Relaxed crystal structures

KVOF4 (P21/c), relaxed in r2SCAN+rVV10:
{"group": "P2_1/c", "cell": {"a": 5.384, "b": 13.307, "c": 5.406, "beta": 95.56}, "sites": [["K", "4e", 0.2336, 0.1173, 0.0019], ["V", "4e", 0.2955, 0.6444, 0.9883], ["O", "4e", 0.2076, 0.5795, 0.2069], ["F", "4e", 0.0268, 0.7204, 0.8965], ["F", "4e", 0.2167, 0.5657, 0.7204], ["F", "4e", 0.3857, 0.1055, 0.5177], ["F", "4e", 0.4326, 0.7462, 0.6681]]}

CsVOF4 (P21/c), relaxed in r2SCAN+rVV10:
{"group": "P2_1/c", "cell": {"a": 6.007, "b": 13.983, "c": 5.557, "beta": 92.15}, "sites": [["Cs", "4e", 0.2427, 0.1221, 0.0092], ["V", "4e", 0.2755, 0.6432, 1.0117], ["O", "4e", 0.2234, 0.5745, 0.2271], ["F", "4e", 0.0114, 0.7008, 0.9542], ["F", "4e", 0.219, 0.5686, 0.7534], ["F", "4e", 0.4313, 0.1224, 0.5226], ["F", "4e", 0.3643, 0.7483, 0.6787]]}

TlVOF4 (P21/c), relaxed in r2SCAN+rVV10:
{"group": "P2_1/c", "cell": {"a": 5.585, "b": 13.493, "c": 5.485, "beta": 94.13}, "sites": [["Tl", "4e", 0.2419, 0.1155, -0.01], ["V", "4e", 0.2779, 0.6447, 1.0044], ["O", "4e", 0.1953, 0.5782, 0.2191], ["F", "4e", 0.0126, 0.7171, 0.9236], ["F", "4e", 0.2029, 0.5688, 0.7392], ["F", "4e", 0.4135, 0.1085, 0.5119], ["F", "4e", 0.4007, 0.7472, 0.6809]]}

TlNbOF4 (P21/c), relaxed in r2SCAN+rVV10:
{"group": "P2_1/c", "cell": {"a": 5.564, "b": 13.985, "c": 5.709, "beta": 89.81}, "sites": [["Tl", "4e", 0.2392, 0.0999, -0.0132], ["Nb", "4e", 0.2825, 0.6479, 1.0339], ["O", "4e", 0.174, 0.5743, 0.2528], ["F", "4e", 0.0171, 0.7335, 0.9909], ["F", "4e", 0.1966, 0.5781, 0.7573], ["F", "4e", 0.3914, 0.1035, 0.495], ["F", "4e", 0.426, 0.7505, 0.7417]]}

InNbOF4 (P21/c), relaxed in r2SCAN+rVV10:
{"group": "P2_1/c", "cell": {"a": 5.296, "b": 14.369, "c": 5.802, "beta": 88.35}, "sites": [["In", "4e", 0.2775, 0.087, -0.087], ["Nb", "4e", 0.2141, 0.6558, 1.1136], ["O", "4e", 0.0922, 0.5811, 0.3271], ["F", "4e", -0.0536, 0.745, 1.0926], ["F", "4e", 0.1015, 0.5913, 0.8463], ["F", "4e", 0.4535, 0.105, 0.424], ["F", "4e", 0.3699, 0.7516, 0.8272]]}

InTaOF4 (C2), relaxed in r2SCAN+rVV10:
{"group": "C2", "cell": {"a": 9.319, "b": 3.889, "c": 6.681, "beta": 115.7}, "sites": [["In", "2b", 0, 0.44, 0.5], ["Ta", "2a", 0, -0.0651, 0], ["O", "2a", 0, 0.4099, 0], ["F", "4c", 0.1756, 0.9001, 0.2928], ["F", "4c", 0.8632, 0.899, 0.1487]]}

InTaOF4 (P-1), relaxed in r2SCAN+rVV10:
{"group": "P-1", "cell": {"a": 5.536, "b": 7.84, "c": 8.324, "alpha": 93.25, "beta": 96.48, "gamma": 108.75}, "sites": [["In", "1a", 0, 0, 0], ["In", "2i", 0.001, 0.6644, 0.7205], ["Ta", "1e", 0.5, 0.5, 0], ["Ta", "2i", 0.4844, 0.7947, 0.3576], ["O", "1f", 0.5, 0, 0.5], ["O", "2i", 0.4163, 0.5786, 0.2064], ["F", "2i", 0.1401, 0.4096, 0.9141], ["F", "2i", 0.1519, 0.6576, 0.4253], ["F", "2i", 0.1782, 0.0997, 0.6972], ["F", "2i", 0.3438, 0.8999, 0.185], ["F", "2i", 0.3593, 0.3069, 0.4687], ["F", "2i", 0.4666, 0.2679, 0.0775]]}

TlNbOF4 (C2), relaxed in r2SCAN+rVV10:
{"group": "C2", "cell": {"a": 9.164, "b": 3.98, "c": 6.487, "beta": 113.24}, "sites": [["Tl", "2b", 0, 0.46, 0.5], ["Nb", "2a", 0, 0.9885, 0], ["O", "2a", 0, 0.4359, 0], ["F", "4c", 0.1661, 0.9262, 0.296], ["F", "4c", 0.8563, 0.925, 0.1483]]}

TlVOF4 (C2), relaxed in r2SCAN+rVV10:
{"group": "C2", "cell": {"a": 8.992, "b": 4.151, "c": 6.133, "beta": 114.39}, "sites": [["Tl", "2b", 0, 0.46, 0.5], ["V", "2a", 0, 0.0005, 0], ["O", "2a", 0, 0.3823, 0], ["F", "4c", 0.1601, 0.9074, 0.2913], ["F", "4c", 0.8609, 0.9074, 0.1338]]}

InNbOF4 (C2), relaxed in r2SCAN+rVV10:
{"group": "C2", "cell": {"a": 9.188, "b": 3.979, "c": 6.587, "beta": 114.81}, "sites": [["In", "2b", 0, 0.46, 0.5], ["Nb", "2a", 0, 0.9496, 0], ["O", "2a", 0, 0.396, 0], ["F", "4c", 0.1733, 0.8839, 0.2937], ["F", "4c", 0.8604, 0.8817, 0.149]]}

PbTiOF4 (C2), relaxed in r2SCAN+rVV10:
{"group": "C2", "cell": {"a": 8.715, "b": 3.96, "c": 5.721, "beta": 112.89}, "sites": [["Pb", "2b", 0, 0.47, 0.5], ["Ti", "2a", 0, 0.9921, 0], ["O", "2a", 0, 0.4267, 0], ["F", "4c", 0.1781, 0.9242, 0.3217], ["F", "4c", 0.8672, 0.933, 0.1966]]}

TlNbOF4 (Pmna), relaxed in r2SCAN+rVV10:
{"group": "Pmna", "cell": {"a": 5.576, "b": 5.644, "c": 13.914}, "sites": [["Tl", "4h", 0, 0.2342, 0.1016], ["Nb", "4h", 0, 0.2989, 0.6648], ["O", "4g", 0.25, 0.5973, 0.25], ["F", "4h", 0, 0.0132, 0.279], ["F", "4h", 0, 0.409, 0.4044], ["F", "8i", 0.2442, 0.1811, 0.5761]]}

TlNbOF4 (Pbcm), relaxed in r2SCAN+rVV10:
{"group": "Pbcm", "cell": {"a": 5.226, "b": 14.539, "c": 5.774}, "sites": [["Tl", "4d", 0.232, 0.4115, 0.75], ["Nb", "4d", 0.6722, 0.3252, 0.25], ["O", "4c", 0.5495, 0.25, 0], ["F", "4d", -0.0047, 0.264, 0.25], ["F", "4d", 0.3747, 0.4026, 0.25], ["F", "8e", 0.8121, 0.4122, 0.4774]]}

TlNbOF4 (Ama2), relaxed in r2SCAN+rVV10:
{"group": "Ama2", "cell": {"a": 5.779, "b": 14.59, "c": 5.196}, "sites": [["Tl", "4b", 0.25, 0.838, 0.232], ["Nb", "4b", 0.25, 0.0747, 0.668], ["O", "4a", 0, 0, 0.5436], ["F", "4b", 0.25, 0.0137, 0.9924], ["F", "4b", 0.25, 0.1524, 0.3692], ["F", "8c", 0.4776, 0.1615, 0.8071]]}
